Relaxed structures from a DFT study of an N dangling bond (backed by two Si) near the interface of Si3N4 on the polar faces of GaN

They can include metastable forms and reference structures, such as a clean host or a free molecule. Learned potentials proposed many of the starting structures, and made any amorphous part.

A periodic cell (Ga150H41N292Si100, net moment 1 μB), relaxed in HSE06:
583
Lattice="11.0371 11.4701 0 -11.9201 11.4701 0 -0.2932 -0.2245 23.9293" pbc="T T T"
H -4.221 10.294 0.024
H 7.247 10.298 0.024
N -1.753 12.691 0.444
N 9.722 12.704 0.444
N 0.034 6.631 0.542
N -0.41 18.097 0.536
N -2.292 4.409 0.682
N -2.73 15.866 0.676
N 0.765 3.569 0.833
N 2.171 8.857 0.84
N -0.934 9.635 0.79
N -7.174 11.087 0.775
N 4.309 11.089 0.778
N -4.923 13.432 0.815
N 6.556 13.436 0.816
N -8.078 14.185 0.837
N 3.401 14.184 0.834
N 0.324 15.032 0.831
N -5.783 16.448 0.76
N 5.692 16.451 0.76
N 1.726 20.327 0.837
N -1.38 21.106 0.79
N 3.06 5.777 0.885
N -3.171 7.358 0.93
N -6.212 8.078 0.9
N 5.269 8.078 0.9
N -10.233 11.903 0.86
N 1.251 11.901 0.867
N 2.616 17.246 0.884
N -3.611 18.824 0.927
N -4.058 10.4 1.012
N 7.421 10.401 1.011
Ga -3.175 13.962 1.248
Ga -2.243 10.967 1.322
Ga 9.234 10.972 1.319
Ga 8.3 13.972 1.253
Ga 0.406 1.683 1.36
Ga -0.525 4.876 1.416
Ga 4.758 6.26 1.416
Ga 1.785 7.03 1.37
Ga -1.342 7.842 1.352
Ga 0.845 10.182 1.397
Ga -5.388 11.737 1.448
Ga -0.035 13.147 1.361
Ga -6.225 14.641 1.409
Ga 5.252 14.643 1.408
Ga -0.964 16.341 1.411
Ga 4.313 17.731 1.417
Ga 1.34 18.499 1.366
Ga -1.782 19.309 1.35
Ga 0.401 21.653 1.395
Ga 2.586 4.083 1.467
Ga -3.631 5.563 1.457
Ga -7.561 9.338 1.494
Ga 3.921 9.338 1.495
Ga 6.092 11.74 1.451
Ga -8.542 12.372 1.454
Ga 2.94 12.372 1.456
Ga 2.142 15.551 1.464
Ga -4.067 17.026 1.452
Ga -4.478 8.614 1.565
Ga 7.004 8.612 1.563
N 0.356 1.743 3.338
N -0.51 4.833 3.337
N -1.371 7.846 3.314
N -2.257 10.936 3.302
N 9.222 10.939 3.299
N -0.086 13.212 3.339
N -3.12 13.973 3.269
N 8.358 13.976 3.271
N -0.951 16.302 3.333
N -1.812 19.316 3.313
N 2.571 4 3.409
N -3.602 5.549 3.378
N 4.819 6.316 3.387
N 1.693 7.09 3.355
N -7.568 9.364 3.413
N 3.912 9.364 3.414
N 0.816 10.121 3.37
N -5.386 11.663 3.402
N 6.094 11.665 3.404
N -8.443 12.418 3.405
N 3.038 12.418 3.407
N -6.265 14.73 3.369
N 5.214 14.732 3.369
N 2.129 15.469 3.407
N -4.041 17.017 3.375
N 4.376 17.786 3.387
N 1.25 18.56 3.353
N 0.374 21.593 3.367
N -4.475 8.611 3.468
N 7.006 8.611 3.466
Ga 0.804 3.51 3.999
Ga -2.266 4.268 3.982
Ga 3.027 5.805 3.98
Ga -0.051 6.601 4.018
Ga -3.126 7.334 4.019
Ga 2.125 8.861 4.025
Ga -0.947 9.646 3.98
Ga -4.021 10.426 4.01
Ga 7.458 10.427 4.009
Ga -10.237 11.922 3.985
Ga 1.243 11.921 3.985
Ga -1.827 12.706 3.993
Ga 9.651 12.708 3.993
Ga -4.906 13.465 3.955
Ga 6.573 13.466 3.956
Ga -8.017 14.204 4.028
Ga 3.461 14.204 4.029
Ga 0.362 14.979 3.997
Ga -2.707 15.736 3.979
Ga -5.814 16.499 4.019
Ga 5.663 16.499 4.021
Ga 2.583 17.275 3.979
Ga -0.493 18.07 4.016
Ga -3.566 18.802 4.016
Ga 1.681 20.331 4.023
Ga -1.389 21.116 3.978
Ga -6.249 8.083 4.06
Ga 5.232 8.082 4.059
Ga -7.133 11.157 4.057
Ga 4.347 11.157 4.059
N -2.263 4.274 5.934
N 3.023 5.804 5.947
N -0.95 9.645 5.939
N -4.912 13.455 5.929
N 6.567 13.456 5.93
N -2.704 15.743 5.932
N 2.581 17.274 5.946
N -1.392 21.116 5.938
N -1.385 1.222 5.957
N 0.809 3.51 5.954
N -5.362 5.031 5.963
N -0.065 6.581 5.964
N -3.135 7.342 5.96
N -6.251 8.094 5.993
N 5.228 8.094 5.993
N -9.348 8.873 5.971
N 2.132 8.873 5.973
N -4.024 10.412 5.961
N 7.455 10.412 5.961
N -7.135 11.158 6
N 4.345 11.158 6.002
N -10.232 11.927 5.96
N 1.247 11.926 5.96
N -1.827 12.692 5.957
N -8.017 14.212 5.979
N 3.462 14.212 5.979
N 0.368 14.98 5.953
N -5.803 16.501 5.962
N -0.507 18.051 5.963
N -3.576 18.812 5.958
Ga 0.38 1.731 6.622
Ga -2.715 2.492 6.585
Ga 2.578 4.023 6.599
Ga -0.499 4.788 6.592
Ga -3.594 5.551 6.565
Ga 4.785 6.298 6.599
Ga 1.713 7.083 6.594
Ga -1.375 7.876 6.603
Ga -4.474 8.623 6.578
Ga 7.005 8.623 6.578
Ga -7.584 9.369 6.613
Ga 3.896 9.369 6.614
Ga 0.81 10.15 6.62
Ga -10.67 10.15 6.619
Ga -2.262 10.91 6.612
Ga 9.216 10.91 6.611
Ga -5.36 11.678 6.599
Ga 6.12 11.678 6.599
Ga -8.474 12.434 6.621
Ga 3.006 12.434 6.621
Ga -0.061 13.2 6.622
Ga -3.157 13.961 6.585
Ga -6.245 14.712 6.591
Ga 5.233 14.712 6.592
Ga 2.136 15.493 6.598
Ga -0.94 16.257 6.591
Ga -4.035 17.021 6.564
Ga 4.342 17.768 6.599
Ga 1.271 18.553 6.593
Ga -1.817 19.346 6.602
N -2.72 2.496 8.538
N -0.487 4.79 8.544
N -3.599 5.564 8.503
N -6.691 6.287 8.546
N 4.788 6.287 8.547
N 1.717 7.087 8.537
N -4.483 8.626 8.523
N 6.997 8.626 8.522
N -3.162 13.966 8.538
N -6.253 14.706 8.543
N 5.226 14.706 8.543
N -0.929 16.259 8.543
N -4.04 17.034 8.502
N 1.275 18.556 8.536
N 0.389 1.728 8.595
N 2.577 4.018 8.558
N -1.371 7.902 8.553
N -7.587 9.355 8.552
N 3.893 9.355 8.553
N -10.663 10.147 8.59
N 0.816 10.146 8.591
N -2.265 10.907 8.573
N 9.214 10.908 8.572
N -5.372 11.664 8.561
N 6.107 11.664 8.562
N -8.474 12.435 8.577
N 3.005 12.435 8.577
N -0.053 13.197 8.595
N 2.136 15.488 8.557
N -1.812 19.373 8.552
Ga -2.274 4.299 9.129
Ga -0.054 6.6 9.14
Ga -3.145 7.353 9.122
Ga -6.245 8.08 9.141
Ga 5.234 8.08 9.142
Ga -2.715 15.769 9.129
Ga -0.496 18.069 9.139
Ga -3.586 18.823 9.122
Ga -1.392 1.227 9.194
Ga 0.833 3.514 9.24
Ga -5.351 5.015 9.157
Ga 3.013 5.799 9.2
Ga -9.346 8.858 9.22
Ga 2.133 8.857 9.222
Ga -4.036 10.396 9.19
Ga 7.443 10.396 9.19
Ga -7.16 11.14 9.176
Ga 4.32 11.139 9.177
Ga -1.834 12.697 9.193
Ga -4.928 13.448 9.188
Ga 6.552 13.448 9.188
Ga -8.023 14.22 9.215
Ga 3.456 14.219 9.215
Ga 0.392 14.983 9.239
Ga -5.792 16.486 9.158
Ga 2.571 17.269 9.199
Ga -0.933 9.677 9.284
Ga -10.214 11.911 9.28
Ga 1.265 11.91 9.28
Ga -1.375 21.148 9.284
N -3.136 7.374 11.037
N -3.577 18.844 11.037
N -1.415 1.242 11.135
N -2.28 4.338 11.054
N -5.337 4.981 11.109
N 3.005 5.802 11.146
N -0.061 6.633 11.061
N -6.234 8.042 11.078
N 5.246 8.043 11.079
N -7.199 11.088 11.113
N 4.281 11.088 11.114
N -1.858 12.711 11.134
N -2.721 15.807 11.054
N -5.778 16.451 11.109
N 2.563 17.271 11.145
N -0.502 18.102 11.059
N 0.829 3.528 11.236
N -9.335 8.83 11.178
N 2.145 8.831 11.18
N -4.051 10.392 11.161
N 7.429 10.392 11.161
N -4.928 13.43 11.156
N 6.552 13.43 11.157
N -8.025 14.226 11.17
N 3.455 14.225 11.17
N 0.388 14.997 11.235
N -0.926 9.739 11.318
N -10.204 11.894 11.259
N 1.276 11.894 11.26
N -1.368 21.209 11.318
Ga -2.705 2.562 11.699
Ga -0.518 4.866 11.654
Ga -3.608 5.619 11.715
Ga -6.682 6.246 11.707
Ga 4.798 6.247 11.708
Ga -1.39 7.894 11.734
Ga -4.483 8.582 11.705
Ga 6.998 8.582 11.706
Ga -7.55 9.277 11.747
Ga 3.931 9.277 11.748
Ga -5.445 11.626 11.717
Ga 6.035 11.626 11.718
Ga -3.147 14.032 11.699
Ga -0.959 16.334 11.653
Ga -4.048 17.089 11.717
Ga -1.83 19.363 11.733
Ga 0.354 1.711 11.846
Ga 1.673 7.05 11.819
Ga -0.088 13.18 11.843
Ga -6.255 14.685 11.774
Ga 5.224 14.684 11.774
Ga 1.232 18.52 11.817
Ga 2.604 4.052 11.922
Ga -2.352 10.999 11.863
Ga 9.128 10.999 11.863
Ga -8.431 12.43 11.858
Ga 3.048 12.429 11.859
Ga 2.164 15.52 11.922
Ga -10.552 10.103 12.006
Ga 0.928 10.103 12.007
H 0.219 1.521 13.39
H -8.181 12.582 13.442
H 3.299 12.579 13.443
H -0.232 12.988 13.387
N -2.532 2.948 13.552
N -0.684 5.197 13.589
N -3.397 5.767 13.631
N -6.465 6.088 13.603
N 5.015 6.09 13.604
N -1.492 7.812 13.631
N -4.503 8.268 13.594
N 6.98 8.269 13.596
N -5.815 11.482 13.552
N 5.667 11.48 13.553
N -2.973 14.416 13.551
N -1.123 16.663 13.587
N -3.835 17.237 13.632
N -1.929 19.279 13.63
N 1.393 7.129 13.742
N -7.427 8.669 13.741
N 4.055 8.67 13.743
N 0.953 18.598 13.739
N 2.945 4.277 13.801
N 2.507 15.741 13.8
N -2.897 11.466 13.941
N 8.585 11.469 13.941
N -6.348 14.596 13.874
N 5.134 14.594 13.873
H -0.018 4.535 14.011
N -9.918 9.811 13.961
N 1.565 9.811 13.962
H -0.457 16 14.01
Si -2.324 4.569 14.079
Si -3.086 7.407 14.15
H -7.219 9.602 14.125
H 4.263 9.603 14.127
H 6.104 14.849 14.091
H -5.379 14.851 14.094
Si -2.764 16.037 14.079
Si -5.991 7.598 14.193
Si 5.492 7.599 14.195
Si -3.523 18.877 14.152
Si -0.227 6.835 14.266
Si -0.665 18.3 14.264
Si -7.373 16.111 14.361
Si 4.109 16.107 14.361
H 0.451 2.658 14.466
Si 2.38 8.334 14.483
H -2.159 10.971 14.49
H 9.323 10.974 14.489
H 0.015 14.119 14.464
Si 1.935 19.804 14.482
Si -4.521 11.18 14.623
Si 6.961 11.18 14.624
Si -6.314 12.806 14.585
Si 5.168 12.804 14.586
Si -3.079 13.183 14.716
Si 8.4 13.185 14.716
N 0.553 3.4 15.16
N 0.116 14.863 15.157
Si 2.173 3.914 15.273
Si -10.584 10.595 15.257
Si 0.896 10.59 15.258
N -4.66 12.843 15.287
N 6.821 12.843 15.289
Si 1.736 15.375 15.272
N -10.399 12.272 15.511
N 1.086 12.266 15.514
N -2.273 4.324 15.746
N -0.804 10.645 15.677
N -2.711 15.789 15.744
N -1.248 22.117 15.681
N -8.559 14.214 15.849
N 2.928 14.207 15.847
N -1.375 1.839 15.912
N -5.794 7.643 15.904
N 5.692 7.644 15.906
N -3.023 7.846 15.857
N -4.898 10.171 15.924
N 6.589 10.171 15.927
N -7.266 11.937 15.901
N 4.221 11.934 15.904
N -1.814 13.302 15.909
N -3.454 19.32 15.858
N -0.399 6.79 16.016
N -0.834 18.25 16.014
N -7.226 16.302 16.092
N 4.259 16.296 16.092
Si -0.864 3.463 16.176
N -8.681 8.037 16.171
N 2.806 8.038 16.172
Si -1.302 14.925 16.172
Si -0.098 0.804 16.284
Si -0.536 12.27 16.286
Si 2.585 12.645 16.28
Si -8.901 12.651 16.279
H -2.436 5.112 16.355
N 1.943 5.258 16.404
Si -4.451 8.584 16.435
Si 7.036 8.584 16.438
H -2.872 16.575 16.358
N 1.507 16.719 16.403
Si -1.684 7.587 16.898
Si -7.109 7.925 16.9
Si 4.377 7.927 16.901
N -10.194 10.026 16.897
N 1.281 10.011 16.898
Si -6.216 10.864 16.912
Si 5.274 10.864 16.918
Si -2.116 19.047 16.898
Si -7.396 14.812 16.985
Si 4.09 14.805 16.986
H -5.517 13.521 17.066
H 5.971 13.516 17.067
Si 3.437 5.396 17.205
Si 0.488 5.759 17.155
Si 3 16.858 17.206
Si 0.05 17.216 17.154
Si -0.369 10.192 17.299
Si -0.808 21.666 17.3
N -7.24 9.575 17.52
N 4.244 9.576 17.523
N -0.411 4.221 17.615
Si -8.973 9.159 17.598
Si 2.511 9.159 17.601
N -0.85 15.679 17.612
N -6.243 13.825 17.718
N 5.244 13.818 17.72
H -5.107 17.516 17.843
H -4.665 6.052 17.854
N -1.21 8.924 17.932
N -9.333 12.828 17.925
N 2.151 12.82 17.925
N -1.62 20.381 17.937
N -0.145 0.313 18.005
N -0.58 11.778 18.006
N -2.075 6.44 18.1
N 4.06 6.699 18.103
N -4.405 8.769 18.148
N -2.517 17.896 18.091
N 3.617 18.165 18.101
N 3.491 4.005 18.205
N 7.083 8.765 18.152
N -5.094 11.59 18.166
N 6.404 11.586 18.174
N 3.055 15.467 18.206
H -9.871 12.082 18.339
H 1.594 12.084 18.329
N 0.608 6.766 18.584
N 0.164 18.214 18.585
H -3.185 13.608 18.724
H 8.304 13.625 18.694
Si -3.542 5.993 18.804
Si -3.987 17.456 18.798
Si -4.128 10.366 18.867
Si 7.369 10.358 18.878
Si -9.249 14.199 18.941
Si 2.235 14.189 18.942
Si -1.852 15.354 19.05
N -1.817 2.216 19.125
Si -1.408 3.9 19.055
Si -6.031 12.746 19.148
N -2.256 13.675 19.126
Si 5.46 12.744 19.153
N -3.116 4.429 19.345
N -9.37 8.841 19.333
N 2.128 8.846 19.348
N -3.561 15.89 19.339
Si -1.111 0.686 19.422
Si -0.903 6.537 19.375
Si -1.544 12.148 19.428
Si -1.348 17.979 19.375
N -2.526 10.693 19.482
N 8.979 10.672 19.497
Si -1.397 9.342 19.634
Si -1.811 20.764 19.638
Si -4.973 8.126 19.716
Si 6.506 8.12 19.717
Si 4.277 6.275 19.823
Si 3.836 17.742 19.821
Si 1.607 7.271 19.94
Si 1.163 18.728 19.935
N 1.3 3.033 19.97
N -6.947 11.398 19.953
N 4.545 11.393 19.955
N 0.866 14.486 19.974
N -0.54 4.998 20.074
N -8.102 13.758 20.117
N 3.389 13.751 20.112
N -0.982 16.443 20.074
N -3.959 6.873 20.249
N -6.494 16.37 20.176
N 4.992 16.371 20.176
N -4.419 18.324 20.247
N 2.562 5.864 20.273
N -1.561 7.812 20.326
N -6.578 7.917 20.269
N 4.899 7.921 20.27
N 6.645 9.748 20.317
N -4.842 9.754 20.312
N 2.125 17.324 20.269
N -2.021 19.239 20.318
Si -4.363 4.043 20.439
N -5.524 13.945 20.358
N 5.964 13.947 20.363
Si -4.808 15.509 20.434
N -9.782 11.788 20.505
N 1.706 11.783 20.489
Si 1.129 4.663 20.613
N -0.024 9.878 20.56
Si -9.76 10.06 20.574
Si 1.719 10.07 20.588
Si 0.688 16.116 20.612
N -0.467 21.357 20.586
Si -6.697 9.736 20.799
Si 4.787 9.735 20.802
Si -8.149 12.198 20.8
Si 3.339 12.193 20.797
Si -7.023 14.83 20.756
Si 4.461 14.829 20.755
N -0.486 0.933 21.14
Si 1.132 1.601 21.054
N -0.916 12.356 21.125
Si 0.689 13.043 21.055
H -0.824 22.171 21.101
Si -2.776 7.385 21.475
H 0.139 8.224 21.528
Si -3.225 18.834 21.468
N 0.256 18.823 21.547
H -0.289 19.682 21.499
N 0.702 7.376 21.559
N -8.339 9.883 21.667
N 3.143 9.886 21.674
Si -4.219 10.091 21.912
Si 7.267 10.085 21.915
N -4.111 4.304 22.174
N -3.547 11.738 22.153
N 7.934 11.742 22.155
N -4.552 15.759 22.171
N 0.776 4.833 22.322
N -3.288 8.741 22.327
N 8.202 8.732 22.321
N 0.334 16.287 22.321
N -1.927 6.033 22.359
N -5.949 10.144 22.397
N 5.535 10.142 22.4
N -7.399 15.098 22.413
N 4.078 15.096 22.411
N -2.372 17.482 22.356
Si -1.668 1.255 22.506
N 1.678 2.303 22.537
N -1.353 3.033 22.523
H -4.342 12.29 22.491
H 7.131 12.283 22.491
N -7.848 12.404 22.475
N 3.636 12.402 22.472
Si -2.096 12.692 22.499
N 1.236 13.754 22.536
N -1.788 14.474 22.514
H -5.993 6.112 22.561
H 5.503 6.11 22.562
Si -0.606 17.693 22.64
Si -0.163 6.236 22.651
Si -2.505 4.398 22.837
Si -2.943 15.847 22.829
Si -6.127 16.182 22.939
Si 5.345 16.187 22.938
Si 0.382 3.354 23.042
Si -7.426 10.824 22.954
Si 4.058 10.824 22.957
Si -8.491 13.872 23.045
Si 2.987 13.868 23.043
Si -0.059 14.807 23.038
H 1.931 8.636 23.749
H -1.287 9.406 23.7
H 1.488 20.105 23.747
H -1.741 20.865 23.701
H -6.464 7.908 23.812
H 5.016 7.908 23.812
H -3.954 18.761 23.848
H -3.517 7.294 23.85
